Relaxed structures from a DFT study of these cases:
- a 2-atom Au cluster on hydroxylated α-Al2O3(0001), with 15.3 bridging OH per nm²
- a single Au adatom on hydroxylated α-Al2O3(0001), with 15.3 bridging OH per nm²
- a 3-atom Au cluster on hydroxylated α-Al2O3(0001), with 15.3 bridging OH per nm²
- a 4-atom Au cluster on hydroxylated α-Al2O3(0001), with 15.3 bridging OH per nm²
- a 5-atom Au cluster on hydroxylated α-Al2O3(0001), with 15.3 bridging OH per nm²
- a 6-atom Au cluster on hydroxylated α-Al2O3(0001), with 15.3 bridging OH per nm²

They can include metastable forms and reference structures, such as a clean host or a free molecule. Learned potentials proposed many of the starting structures, and made any amorphous part.

A slab (Al49Au5H21O84, net moment 1 μB), relaxed in rev-vdW-DF2 with the first 35 atoms held:
159
Lattice="12.5758 0 0 -6.2879 10.891 0 0 0 26" pbc="T T F"
Al 0.001 0 2
Al 8.085 1.556 2
Al 3.594 3.112 2
Al -0.897 4.668 2
Al 7.187 6.224 2
Al 2.696 7.78 2
Al -1.796 9.336 2
O 11.002 0.59 2.137
O 1.299 1.069 2.137
O 3.871 1.453 2.137
O 6.511 2.146 2.137
O 9.383 2.625 2.137
O -0.621 3.009 2.137
O 2.019 3.702 2.137
O 4.892 4.181 2.137
O 7.464 4.565 2.137
O -2.472 5.258 2.137
O 0.401 5.737 2.137
O 2.972 6.121 2.137
O 5.612 6.814 2.137
O -4.091 7.293 2.137
O -1.519 7.677 2.137
O 1.121 8.369 2.137
O 3.994 8.848 2.137
O 6.565 9.233 2.137
O -3.37 9.925 2.137
O -0.498 10.404 2.137
O 2.074 10.788 2.137
Al 5.39 1.038 3.002
Al 0.899 2.594 3.002
Al 8.984 4.149 3.002
Al 4.492 5.705 3.002
Al 0.001 7.261 3.002
Al -4.49 8.817 3.002
Al 3.594 10.373 3.002
Al 2.696 0.521 3.3
Al 10.781 2.076 3.3
Al 6.288 3.632 3.3
Al 1.798 5.187 3.304
Al -2.694 6.742 3.3
Al 5.391 8.296 3.3
Al 0.899 9.853 3.3
O 4.271 0.069 4.302
O 6.786 0.555 4.294
O 9.602 0.93 4.303
O -0.217 1.625 4.303
O 2.297 2.113 4.305
O 5.106 2.488 4.301
O 7.867 3.176 4.293
O 10.388 3.668 4.3
O 0.614 4.044 4.306
O 3.375 4.734 4.301
O 5.894 5.222 4.294
O 8.704 5.6 4.299
O -1.119 6.294 4.305
O 1.398 6.782 4.296
O 4.213 7.158 4.294
O 6.972 7.844 4.297
O -3.092 8.337 4.298
O -0.283 8.715 4.299
O 2.479 9.399 4.297
O 4.994 9.892 4.297
O -4.772 10.273 4.298
Al 0.002 0 5.168
Al 8.081 1.554 5.167
Al 3.595 3.118 5.192
Al -0.897 4.673 5.191
Al 7.186 6.22 5.186
Al 2.699 7.774 5.176
Al -1.796 9.338 5.173
Al 5.386 1.045 5.636
Al 0.906 2.605 5.645
Al 8.986 4.151 5.634
Al 4.495 5.702 5.644
Al 0 7.261 5.644
Al -4.49 8.808 5.634
Al 3.591 10.364 5.641
O 8.339 0.098 6.495
O 11.206 0.472 6.511
O 1.11 0.973 6.522
O 3.868 1.679 6.512
O 6.696 2.028 6.505
O 9.2 2.513 6.481
O -0.618 3.213 6.532
O 2.207 3.595 6.522
O 4.72 4.069 6.498
O 7.472 4.774 6.499
O -2.281 5.132 6.515
O 0.219 5.627 6.5
O 2.974 6.354 6.491
O 5.806 6.689 6.501
O 8.305 7.183 6.504
O -1.527 7.909 6.507
O 1.302 8.267 6.503
O 3.813 8.741 6.504
O 6.569 9.436 6.493
O -3.196 9.823 6.503
O -0.69 10.302 6.507
Al 2.706 0.548 7.431
Al 10.768 2.067 7.402
Al -2.688 6.742 7.429
Al 5.402 8.265 7.444
Al 0.875 9.837 7.436
Al 6.311 3.632 7.451
Al 1.812 5.215 7.456
Al 8.08 1.534 7.749
Al 3.621 3.153 7.799
Al -0.879 4.685 7.802
Al 7.191 6.198 7.794
Al 2.696 7.808 7.77
Al -1.837 9.348 7.765
Al -6.257 10.838 7.753
H 9.794 0.139 8.642
O 9.642 1.112 8.595
O 6.05 5.099 8.643
O 1.53 6.719 8.638
O 4.223 7.323 8.633
O -0.31 8.894 8.649
O 2.299 9.375 8.633
O 5.151 9.773 8.633
O 4.073 0.003 8.671
H 4.934 0.462 8.653
O 6.873 0.48 8.68
O -0.355 1.513 8.74
O 2.392 2.082 8.685
O 5.147 2.769 8.692
O 7.697 3.04 8.683
H 8.556 3.501 8.73
O 10.483 3.571 8.665
O 0.645 4.352 8.709
O 3.202 4.693 8.652
H 3.954 5.323 8.71
O 8.744 5.901 8.685
O -1.314 6.24 8.652
H -0.531 6.832 8.716
O 6.759 7.726 8.686
H 7.614 8.192 8.745
O -3.035 8.296 8.671
O -4.725 10.571 8.687
H 0.54 1.933 8.758
H 5.562 1.966 9.041
H 1.087 3.549 9.025
H 9.148 5.087 9.021
H -4.295 9.747 8.978
H 2.704 1.706 9.528
H 6.26 4.78 9.533
H 1.762 6.383 9.52
H -2.75 7.896 9.51
H 5.407 9.52 9.537
H 7.201 0.297 9.585
H -1.83 3.265 9.553
H 4.355 7.534 9.572
H -0.215 9.145 9.584
H 2.077 9.265 9.58
Au 11.374 1.007 10.779
Au 8.937 1.195 11.826
Au 4.082 9.75 11.927
Au 1.319 9.753 11.88
Au 2.733 7.481 11.976

A slab (Al49Au5H21O84, net moment 1 μB), relaxed in PBEsol with the first 35 atoms held:
159
Lattice="12.5758 0 0 -6.2879 10.891 0 0 0 26" pbc="T T F"
Al 0.001 0 2
Al 8.085 1.556 2
Al 3.594 3.112 2
Al -0.897 4.668 2
Al 7.187 6.224 2
Al 2.696 7.78 2
Al -1.796 9.336 2
O 11.002 0.59 2.137
O 1.299 1.069 2.137
O 3.871 1.453 2.137
O 6.511 2.146 2.137
O 9.383 2.625 2.137
O -0.621 3.009 2.137
O 2.019 3.702 2.137
O 4.892 4.181 2.137
O 7.464 4.565 2.137
O -2.472 5.258 2.137
O 0.401 5.737 2.137
O 2.972 6.121 2.137
O 5.612 6.814 2.137
O -4.091 7.293 2.137
O -1.519 7.677 2.137
O 1.121 8.369 2.137
O 3.994 8.848 2.137
O 6.565 9.233 2.137
O -3.37 9.925 2.137
O -0.498 10.404 2.137
O 2.074 10.788 2.137
Al 5.39 1.038 3.002
Al 0.899 2.594 3.002
Al 8.984 4.149 3.002
Al 4.492 5.705 3.002
Al 0.001 7.261 3.002
Al -4.49 8.817 3.002
Al 3.594 10.373 3.002
Al 2.695 0.518 3.293
Al 10.78 2.073 3.293
Al 6.29 3.63 3.293
Al 1.798 5.187 3.29
Al -2.696 6.743 3.29
Al 5.39 8.299 3.294
Al 0.9 9.855 3.293
O 4.274 0.068 4.29
O 6.788 0.557 4.288
O 9.601 0.933 4.288
O -0.215 1.623 4.289
O 2.297 2.115 4.289
O 5.11 2.489 4.289
O 7.868 3.179 4.292
O 10.379 3.67 4.287
O 0.622 4.044 4.288
O 3.377 4.734 4.29
O 5.888 5.223 4.289
O 8.702 5.6 4.291
O -1.117 6.292 4.285
O 1.398 6.78 4.287
O 4.209 7.153 4.29
O 6.968 7.846 4.289
O -3.094 8.336 4.288
O -0.284 8.711 4.289
O 2.478 9.402 4.289
O 4.99 9.892 4.288
O -4.773 10.269 4.288
Al -0.897 4.667 5.148
Al -0.001 -0.001 5.169
Al 8.088 1.554 5.169
Al 3.598 3.11 5.158
Al 7.186 6.222 5.166
Al 2.696 7.779 5.168
Al -1.799 9.336 5.167
Al 5.392 1.033 5.626
Al 0.9 2.59 5.626
Al 8.979 4.148 5.628
Al 4.491 5.705 5.622
Al -0.002 7.267 5.614
Al -4.498 8.823 5.622
Al 3.591 10.369 5.627
O 8.361 0.121 6.482
O 11.186 0.476 6.486
O 1.116 0.963 6.486
O 3.867 1.672 6.477
O 6.696 2.033 6.487
O 9.2 2.519 6.486
O -0.63 3.228 6.466
O 2.213 3.597 6.496
O 4.707 4.073 6.492
O 7.463 4.791 6.486
O -2.286 5.155 6.495
O 0.204 5.629 6.468
O 2.969 6.332 6.487
O 5.797 6.699 6.486
O 8.291 7.189 6.479
O -1.523 7.89 6.485
O 1.309 8.257 6.476
O 3.808 8.734 6.485
O 6.562 9.457 6.482
O -3.186 9.81 6.487
O -0.683 10.291 6.484
Al 2.694 0.511 7.422
Al 10.778 2.066 7.42
Al 6.301 3.626 7.422
Al 1.778 5.194 7.397
Al -2.722 6.753 7.392
Al 5.392 8.295 7.418
Al 0.905 9.849 7.413
Al 3.591 3.101 7.732
Al -0.907 4.655 7.716
Al 12.551 0.019 7.757
Al 8.062 1.572 7.758
Al 7.163 6.243 7.756
Al 2.676 7.796 7.759
Al -1.816 9.358 7.756
H -0.485 6.897 8.544
O 6.926 0.432 8.637
O 9.607 1.09 8.602
O 2.444 2.01 8.638
O 5.125 2.635 8.597
O -2.044 3.568 8.639
O 0.637 4.2 8.569
O 6.029 5.109 8.64
H 4.017 5.322 8.62
O 8.723 5.765 8.598
O -1.244 6.25 8.639
O 1.518 6.663 8.593
O 4.22 7.291 8.59
O -2.949 8.214 8.629
O -0.27 8.847 8.585
O 5.127 9.771 8.637
O -4.768 10.425 8.603
H 4.837 0.614 8.682
O -0.422 1.551 8.652
H 0.34 2.178 8.68
O 7.668 3.105 8.658
H 8.436 3.724 8.683
O 3.255 4.678 8.67
O 6.768 7.772 8.656
H 7.529 8.401 8.675
O 2.275 9.322 8.658
H 3.041 9.944 8.683
O -2.217 10.882 8.657
H 7.327 0.13 9.469
H 9.778 1.362 9.515
H 2.822 1.736 9.491
H 5.275 2.878 9.522
H -1.642 3.298 9.485
H 0.742 4.438 9.522
H 6.407 4.818 9.487
H 8.869 6.021 9.524
H 1.695 6.416 9.529
H 4.374 7.511 9.521
H -2.607 7.957 9.505
H -0.09 9.056 9.513
H 5.526 9.47 9.471
H -4.605 10.698 9.517
Au 2.761 4.598 10.781
Au -1.134 5.936 10.774
Au 0.755 5.083 12.389
Au 3.01 4.147 13.323
Au -1.593 5.776 13.307

A slab (Al49Au5H21O84, net moment 1 μB), relaxed in rev-vdW-DF2 with the first 35 atoms held:
159
Lattice="12.5758 0 0 -6.2879 10.891 0 0 0 26" pbc="T T F"
Al 0.001 0 2
Al 8.085 1.556 2
Al 3.594 3.112 2
Al -0.897 4.668 2
Al 7.187 6.224 2
Al 2.696 7.78 2
Al -1.796 9.336 2
O 11.002 0.59 2.137
O 1.299 1.069 2.137
O 3.871 1.453 2.137
O 6.511 2.146 2.137
O 9.383 2.625 2.137
O -0.621 3.009 2.137
O 2.019 3.702 2.137
O 4.892 4.181 2.137
O 7.464 4.565 2.137
O -2.472 5.258 2.137
O 0.401 5.737 2.137
O 2.972 6.121 2.137
O 5.612 6.814 2.137
O -4.091 7.293 2.137
O -1.519 7.677 2.137
O 1.121 8.369 2.137
O 3.994 8.848 2.137
O 6.565 9.233 2.137
O -3.37 9.925 2.137
O -0.498 10.404 2.137
O 2.074 10.788 2.137
Al 5.39 1.038 3.002
Al 0.899 2.594 3.002
Al 8.984 4.149 3.002
Al 4.492 5.705 3.002
Al 0.001 7.261 3.002
Al -4.49 8.817 3.002
Al 3.594 10.373 3.002
Al 2.695 0.518 3.3
Al 10.78 2.073 3.301
Al 6.29 3.63 3.3
Al 1.798 5.188 3.298
Al -2.696 6.744 3.298
Al 5.39 8.299 3.301
Al 0.9 9.855 3.301
O 4.274 0.067 4.3
O 6.789 0.556 4.299
O 9.6 0.934 4.298
O -0.216 1.622 4.3
O 2.298 2.114 4.299
O 5.11 2.49 4.298
O 7.867 3.178 4.302
O 10.381 3.67 4.296
O 0.62 4.045 4.297
O 3.376 4.733 4.3
O 5.89 5.223 4.299
O 8.701 5.601 4.3
O -1.118 6.291 4.295
O 1.4 6.78 4.296
O 4.208 7.155 4.3
O 6.967 7.846 4.299
O -3.093 8.336 4.298
O -0.285 8.712 4.299
O 2.478 9.401 4.299
O 4.992 9.892 4.298
O -4.774 10.27 4.298
Al -0.001 -0.001 5.184
Al 8.088 1.554 5.184
Al 3.598 3.11 5.172
Al -0.897 4.667 5.162
Al 7.185 6.223 5.18
Al 2.696 7.78 5.182
Al -1.799 9.336 5.181
Al 5.392 1.033 5.642
Al 0.9 2.59 5.642
Al 8.979 4.148 5.644
Al 4.492 5.705 5.638
Al -0.002 7.268 5.63
Al -4.498 8.823 5.639
Al 3.592 10.37 5.644
O 8.361 0.119 6.504
O 11.185 0.478 6.507
O 1.118 0.963 6.507
O 3.867 1.67 6.499
O 6.696 2.034 6.508
O 9.201 2.519 6.507
O -0.63 3.227 6.488
O 2.212 3.598 6.512
O 4.71 4.074 6.512
O 7.462 4.789 6.507
O -2.287 5.155 6.513
O 0.206 5.63 6.487
O 2.969 6.331 6.507
O 5.795 6.701 6.506
O 8.293 7.189 6.499
O -1.524 7.889 6.506
O 1.308 8.258 6.497
O 3.81 8.735 6.506
O 6.561 9.456 6.505
O -3.186 9.812 6.506
O -0.681 10.291 6.505
Al 2.695 0.511 7.45
Al 10.779 2.066 7.448
Al 6.301 3.626 7.449
Al 1.78 5.193 7.42
Al -2.72 6.752 7.419
Al 5.393 8.295 7.447
Al 0.906 9.849 7.442
Al -0.907 4.656 7.74
Al 12.552 0.019 7.783
Al 8.063 1.572 7.785
Al 3.591 3.102 7.756
Al 7.164 6.242 7.781
Al 2.677 7.796 7.784
Al -1.815 9.358 7.782
O 9.607 1.093 8.633
O 5.123 2.638 8.626
O 0.637 4.201 8.594
H 4.013 5.314 8.65
O 8.723 5.765 8.628
O 1.516 6.666 8.621
H -0.49 6.888 8.583
O 4.219 7.294 8.622
O -0.271 8.849 8.617
O -4.768 10.427 8.634
O 6.921 0.439 8.663
H 4.834 0.609 8.726
O -0.421 1.549 8.683
O 2.438 2.017 8.664
H 0.339 2.173 8.723
O 7.669 3.102 8.69
O -2.049 3.575 8.666
H 8.434 3.72 8.728
O 3.251 4.676 8.695
O 6.023 5.115 8.667
O -1.247 6.244 8.668
O 6.769 7.768 8.687
O -2.955 8.221 8.654
H 7.526 8.396 8.717
O 2.275 9.319 8.689
O 5.122 9.778 8.664
H 3.038 9.939 8.727
O -2.216 10.879 8.688
H 7.277 0.166 9.523
H 2.773 1.767 9.541
H -1.687 3.325 9.534
H 0.749 4.412 9.547
H 6.36 4.852 9.539
H 5.477 9.506 9.525
H 9.777 1.338 9.554
H 5.279 2.851 9.558
H 8.858 6.002 9.56
H 1.68 6.445 9.56
H 4.371 7.494 9.557
H -2.656 7.992 9.55
H -0.095 9.04 9.55
H -4.606 10.676 9.555
Au -1.158 5.944 10.847
Au 2.789 4.585 10.853
Au 0.755 5.071 12.475
Au 3.034 4.089 13.423
Au -1.641 5.753 13.406

A slab (Al49Au6H21O84), relaxed in r2SCAN+rVV10 with the first 35 atoms held:
160
Lattice="12.5758 0 0 -6.2879 10.891 0 0 0 26" pbc="T T F"
Al 0.001 0 2
Al 8.085 1.556 2
Al 3.594 3.112 2
Al -0.897 4.668 2
Al 7.187 6.224 2
Al 2.696 7.78 2
Al -1.796 9.336 2
O 11.002 0.59 2.137
O 1.299 1.069 2.137
O 3.871 1.453 2.137
O 6.511 2.146 2.137
O 9.383 2.625 2.137
O -0.621 3.009 2.137
O 2.019 3.702 2.137
O 4.892 4.181 2.137
O 7.464 4.565 2.137
O -2.472 5.258 2.137
O 0.401 5.737 2.137
O 2.972 6.121 2.137
O 5.612 6.814 2.137
O -4.091 7.293 2.137
O -1.519 7.677 2.137
O 1.121 8.369 2.137
O 3.994 8.848 2.137
O 6.565 9.233 2.137
O -3.37 9.925 2.137
O -0.498 10.404 2.137
O 2.074 10.788 2.137
Al 5.39 1.038 3.002
Al 0.899 2.594 3.002
Al 8.984 4.149 3.002
Al 4.492 5.705 3.002
Al 0.001 7.261 3.002
Al -4.49 8.817 3.002
Al 3.594 10.373 3.002
Al 2.695 0.518 3.279
Al 10.78 2.072 3.278
Al 6.29 3.63 3.279
Al 1.799 5.187 3.276
Al -2.696 6.744 3.276
Al 5.39 8.3 3.279
Al 0.899 9.855 3.279
O 4.277 0.066 4.277
O 6.79 0.56 4.277
O 9.596 0.933 4.277
O -0.215 1.621 4.275
O 2.299 2.119 4.277
O 5.108 2.49 4.278
O 7.87 3.177 4.282
O 10.38 3.676 4.277
O 0.619 4.047 4.277
O 3.381 4.731 4.281
O 5.891 5.226 4.279
O 8.7 5.601 4.282
O -1.116 6.288 4.276
O 1.4 6.782 4.279
O 4.206 7.153 4.282
O 6.969 7.843 4.277
O -3.091 8.338 4.277
O -0.287 8.71 4.28
O 2.479 9.399 4.28
O 4.991 9.894 4.275
O -4.777 10.267 4.276
Al 3.599 3.108 5.149
Al -0.895 4.665 5.132
Al 12.574 0 5.157
Al 8.088 1.553 5.158
Al 7.185 6.224 5.153
Al 2.697 7.78 5.157
Al -1.802 9.339 5.153
Al 5.392 1.034 5.614
Al 0.903 2.587 5.612
Al 8.979 4.149 5.613
Al 4.493 5.702 5.61
Al -0.003 7.269 5.6
Al -4.5 8.826 5.609
Al 3.593 10.37 5.613
O -0.631 3.23 6.441
O 8.365 0.119 6.466
O 11.184 0.473 6.464
O 1.112 0.96 6.459
O 3.87 1.671 6.46
O 6.699 2.031 6.471
O 9.2 2.523 6.471
O 2.216 3.599 6.473
O 4.711 4.073 6.478
O 7.468 4.79 6.473
O -2.29 5.158 6.486
O 0.204 5.634 6.454
O 2.973 6.332 6.475
O 5.793 6.696 6.473
O 8.289 7.191 6.458
O -1.521 7.886 6.474
O 1.307 8.25 6.467
O 3.807 8.736 6.47
O 6.558 9.452 6.46
O -3.182 9.808 6.46
O -0.679 10.291 6.464
Al 2.689 0.505 7.414
Al 10.782 2.063 7.392
Al 6.304 3.626 7.403
Al 1.785 5.191 7.369
Al -2.728 6.76 7.371
Al 5.394 8.297 7.406
Al 0.907 9.85 7.396
Al 12.557 0.014 7.732
Al 8.068 1.571 7.733
Al 3.597 3.093 7.711
Al -0.912 4.651 7.68
Al 7.163 6.243 7.727
Al 2.681 7.795 7.732
Al -1.81 9.361 7.724
O 0.627 4.213 8.511
H -0.488 6.872 8.535
O 6.939 0.436 8.608
O 9.611 1.105 8.569
O -0.429 1.545 8.609
O 2.438 2.011 8.578
O 5.13 2.646 8.563
O 7.669 3.096 8.632
O -2.028 3.573 8.619
O 3.255 4.668 8.647
O 6.041 5.112 8.615
H 4.012 5.292 8.629
O 8.722 5.787 8.579
O -1.235 6.237 8.628
O 1.531 6.66 8.577
O 4.216 7.31 8.578
O 6.766 7.763 8.626
O -2.946 8.223 8.581
O -0.272 8.864 8.567
O 2.273 9.312 8.63
O 5.135 9.777 8.609
O -4.77 10.439 8.561
O -2.218 10.87 8.617
H 4.81 0.604 8.67
H 0.34 2.136 8.662
H 8.428 3.701 8.675
H 7.498 8.403 8.657
H 3.03 9.922 8.665
H 7.3 0.167 9.456
H 9.8 1.311 9.485
H 2.615 1.76 9.494
H 5.297 2.793 9.494
H -1.646 3.28 9.453
H 0.742 4.322 9.468
H 6.395 4.836 9.464
H 8.824 6.067 9.493
H 1.736 6.433 9.493
H 4.375 7.565 9.488
H -2.722 8.061 9.503
H -0.123 9.102 9.484
H 5.493 9.562 9.476
H -4.639 10.616 9.51
Au 2.575 4.29 10.714
Au -1.312 6.002 10.731
Au -4.673 10.549 11.839
Au 1.587 2.181 11.919
Au 0.508 4.575 12.255
Au -1.554 5.858 13.241

A slab (Al49Au6H21O84), relaxed in r2SCAN+rVV10 with the first 35 atoms held:
160
Lattice="12.5758 0 0 -6.2879 10.891 0 0 0 26" pbc="T T F"
Al 0.001 0 2
Al 8.085 1.556 2
Al 3.594 3.112 2
Al -0.897 4.668 2
Al 7.187 6.224 2
Al 2.696 7.78 2
Al -1.796 9.336 2
O 11.002 0.59 2.137
O 1.299 1.069 2.137
O 3.871 1.453 2.137
O 6.511 2.146 2.137
O 9.383 2.625 2.137
O -0.621 3.009 2.137
O 2.019 3.702 2.137
O 4.892 4.181 2.137
O 7.464 4.565 2.137
O -2.472 5.258 2.137
O 0.401 5.737 2.137
O 2.972 6.121 2.137
O 5.612 6.814 2.137
O -4.091 7.293 2.137
O -1.519 7.677 2.137
O 1.121 8.369 2.137
O 3.994 8.848 2.137
O 6.565 9.233 2.137
O -3.37 9.925 2.137
O -0.498 10.404 2.137
O 2.074 10.788 2.137
Al 5.39 1.038 3.002
Al 0.899 2.594 3.002
Al 8.984 4.149 3.002
Al 4.492 5.705 3.002
Al 0.001 7.261 3.002
Al -4.49 8.817 3.002
Al 3.594 10.373 3.002
Al 2.695 0.52 3.279
Al 10.779 2.076 3.277
Al 6.289 3.63 3.28
Al 1.797 5.187 3.279
Al -2.692 6.741 3.277
Al 5.389 8.299 3.278
Al 0.9 9.854 3.278
O 4.277 0.064 4.281
O 6.787 0.56 4.279
O 9.594 0.932 4.277
O -0.216 1.621 4.275
O 2.3 2.115 4.279
O 5.104 2.488 4.282
O 7.868 3.175 4.279
O 10.382 3.67 4.274
O 0.615 4.044 4.277
O 3.379 4.733 4.282
O 5.89 5.23 4.281
O 8.699 5.601 4.276
O -1.112 6.287 4.277
O 1.401 6.783 4.276
O 4.209 7.156 4.282
O 6.971 7.843 4.278
O -3.094 8.341 4.279
O -0.282 8.713 4.276
O 2.479 9.4 4.278
O 4.993 9.895 4.274
O -4.775 10.266 4.28
Al 12.573 0.002 5.148
Al 7.19 6.223 5.144
Al -1.791 9.333 5.145
Al 8.084 1.555 5.157
Al 3.594 3.113 5.159
Al -0.897 4.665 5.155
Al 2.694 7.778 5.154
Al 5.389 1.037 5.611
Al 0.895 2.598 5.61
Al 8.984 4.144 5.61
Al 4.491 5.705 5.616
Al 0.003 7.255 5.611
Al -4.49 8.819 5.606
Al 3.586 10.378 5.607
O 8.36 0.12 6.467
O 11.184 0.477 6.46
O 1.106 0.962 6.456
O 3.873 1.668 6.479
O 6.691 2.031 6.473
O 9.195 2.517 6.465
O -0.621 3.231 6.464
O 2.207 3.585 6.471
O 4.709 4.075 6.476
O 7.459 4.782 6.458
O -2.287 5.143 6.46
O 0.22 5.628 6.464
O 2.976 6.343 6.471
O 5.801 6.708 6.485
O 8.296 7.183 6.462
O -1.521 7.897 6.45
O 1.306 8.252 6.469
O 3.8 8.745 6.457
O 6.562 9.446 6.462
O -3.18 9.825 6.474
O -0.683 10.297 6.474
Al 2.677 0.526 7.381
Al 10.779 2.074 7.398
Al 6.29 3.623 7.405
Al 1.8 5.182 7.402
Al -2.685 6.729 7.398
Al 5.364 8.311 7.368
Al 0.909 9.849 7.401
Al 12.548 0.024 7.718
Al 8.064 1.574 7.73
Al 3.576 3.13 7.736
Al -0.916 4.685 7.726
Al 7.188 6.205 7.702
Al 2.677 7.793 7.728
Al -1.798 9.328 7.702
H 7.617 8.41 8.508
O -4.766 10.436 8.54
O 6.929 0.442 8.609
H 4.893 0.612 8.647
O 9.603 1.097 8.57
O -0.428 1.538 8.622
O 2.438 1.991 8.59
O 5.115 2.657 8.585
O 7.661 3.096 8.625
O -2.055 3.558 8.597
O 0.623 4.21 8.573
O 3.172 4.649 8.635
O 6.051 5.128 8.622
O 8.714 5.772 8.564
O -1.32 6.207 8.613
O 1.556 6.665 8.614
O 4.237 7.339 8.573
O 6.85 7.8 8.607
O -2.964 8.231 8.55
O -0.27 8.868 8.559
O 2.277 9.318 8.626
O 5.138 9.777 8.583
H 0.318 2.16 8.66
H 8.414 3.709 8.668
H 3.926 5.262 8.675
H -0.576 6.828 8.666
H 3.026 9.938 8.654
O -2.156 10.886 8.652
H 7.283 0.169 9.459
H 9.773 1.334 9.483
H 2.678 1.764 9.492
H 5.277 2.913 9.494
H -1.723 3.317 9.465
H 0.77 4.464 9.485
H 6.425 4.879 9.475
H 8.877 5.927 9.502
H 1.92 6.397 9.462
H 4.365 7.601 9.491
H -2.752 7.982 9.464
H -0.106 9.013 9.492
H 5.4 9.581 9.492
H -4.675 10.583 9.491
Au 6.7 7.788 10.744
Au -2.701 10.276 10.785
Au -3.107 7.899 11.858
Au 8.012 5.794 12.198
Au -4.851 9.932 12.255
Au 6.27 7.93 13.248

A slab (Al49Au6H21O84), relaxed in r2SCAN+rVV10 with the first 35 atoms held:
160
Lattice="12.5758 0 0 -6.2879 10.891 0 0 0 26" pbc="T T F"
Al 0.001 0 2
Al 8.085 1.556 2
Al 3.594 3.112 2
Al -0.897 4.668 2
Al 7.187 6.224 2
Al 2.696 7.78 2
Al -1.796 9.336 2
O 11.002 0.59 2.137
O 1.299 1.069 2.137
O 3.871 1.453 2.137
O 6.511 2.146 2.137
O 9.383 2.625 2.137
O -0.621 3.009 2.137
O 2.019 3.702 2.137
O 4.892 4.181 2.137
O 7.464 4.565 2.137
O -2.472 5.258 2.137
O 0.401 5.737 2.137
O 2.972 6.121 2.137
O 5.612 6.814 2.137
O -4.091 7.293 2.137
O -1.519 7.677 2.137
O 1.121 8.369 2.137
O 3.994 8.848 2.137
O 6.565 9.233 2.137
O -3.37 9.925 2.137
O -0.498 10.404 2.137
O 2.074 10.788 2.137
Al 5.39 1.038 3.002
Al 0.899 2.594 3.002
Al 8.984 4.149 3.002
Al 4.492 5.705 3.002
Al 0.001 7.261 3.002
Al -4.49 8.817 3.002
Al 3.594 10.373 3.002
Al 2.695 0.519 3.28
Al 10.78 2.075 3.282
Al 6.289 3.631 3.281
Al 1.797 5.186 3.28
Al -2.694 6.742 3.28
Al 5.392 8.298 3.28
Al 0.898 9.855 3.28
O 4.275 0.067 4.275
O 6.792 0.559 4.279
O 9.596 0.931 4.285
O -0.218 1.619 4.28
O 2.297 2.114 4.276
O 5.107 2.489 4.279
O 7.869 3.177 4.283
O 10.381 3.67 4.278
O 0.614 4.044 4.276
O 3.379 4.734 4.278
O 5.892 5.227 4.279
O 8.7 5.599 4.279
O -1.115 6.289 4.277
O 1.399 6.786 4.28
O 4.211 7.159 4.279
O 6.97 7.844 4.281
O -3.094 8.338 4.275
O -0.28 8.713 4.28
O 2.48 9.401 4.284
O 4.991 9.893 4.283
O -4.777 10.268 4.278
Al 2.699 7.777 5.141
Al -1.799 9.334 5.144
Al 8.085 1.557 5.155
Al 3.592 3.111 5.151
Al -0.898 4.668 5.15
Al 7.191 6.221 5.156
Al -6.285 10.89 5.154
Al 5.384 1.044 5.608
Al 0.893 2.593 5.611
Al 8.983 4.148 5.616
Al 4.497 5.702 5.611
Al -0.003 7.263 5.614
Al -4.495 8.815 5.612
Al 3.594 10.373 5.613
O 2.972 6.342 6.45
O 8.363 0.108 6.482
O 11.184 0.475 6.476
O 1.11 0.964 6.466
O 3.868 1.678 6.462
O 6.698 2.03 6.469
O 9.198 2.514 6.473
O -0.627 3.228 6.459
O 2.206 3.586 6.458
O 4.709 4.075 6.465
O 7.465 4.785 6.469
O -2.288 5.145 6.47
O 0.213 5.63 6.454
O 5.8 6.7 6.47
O 8.297 7.184 6.465
O -1.526 7.899 6.454
O 1.315 8.271 6.481
O 3.808 8.744 6.481
O 6.564 9.455 6.468
O -3.19 9.818 6.457
O -0.692 10.303 6.452
Al 2.693 0.52 7.386
Al 10.785 2.073 7.399
Al 6.291 3.627 7.393
Al 1.795 5.174 7.38
Al -2.696 6.74 7.396
Al 5.405 8.294 7.394
Al 0.87 9.865 7.37
Al 12.556 0.02 7.729
Al 8.07 1.577 7.732
Al 3.572 3.132 7.722
Al -0.916 4.681 7.72
Al 7.172 6.238 7.732
Al 2.697 7.769 7.7
Al -1.834 9.353 7.711
O 0.628 4.212 8.541
O -0.279 8.892 8.534
O 6.933 0.438 8.589
H 4.815 0.603 8.639
O 9.606 1.093 8.585
O -0.42 1.54 8.633
O 2.444 2.001 8.607
O 5.111 2.655 8.571
O 7.662 3.092 8.635
O -2.042 3.555 8.614
O 3.167 4.653 8.616
O 6.043 5.108 8.614
O 8.712 5.771 8.581
O -1.313 6.207 8.621
O 1.54 6.67 8.561
O 4.226 7.311 8.56
O 6.769 7.764 8.632
O -2.955 8.227 8.58
O 5.139 9.776 8.615
O -4.768 10.435 8.57
O -2.223 10.876 8.616
H 0.329 2.16 8.656
H 8.411 3.711 8.668
H 3.917 5.27 8.65
H -0.561 6.823 8.658
H 7.529 8.372 8.652
O 2.344 9.326 8.68
H 3.099 9.953 8.67
H 2.829 1.724 9.442
H 6.433 4.824 9.445
H 1.81 6.37 9.439
H 5.521 9.49 9.449
H 7.18 0.214 9.489
H 9.766 1.377 9.486
H 5.266 2.924 9.477
H -1.665 3.315 9.467
H 0.784 4.374 9.48
H 8.893 6.027 9.49
H 4.412 7.467 9.486
H -2.681 8.005 9.481
H -0.22 9.074 9.48
H -4.593 10.686 9.476
Au 1.77 8.677 10.736
Au -1.361 5.659 11.471
Au 0.492 3.871 11.833
Au -3.101 7.563 11.84
Au -0.58 8.291 11.847
Au 1.294 6.367 11.882
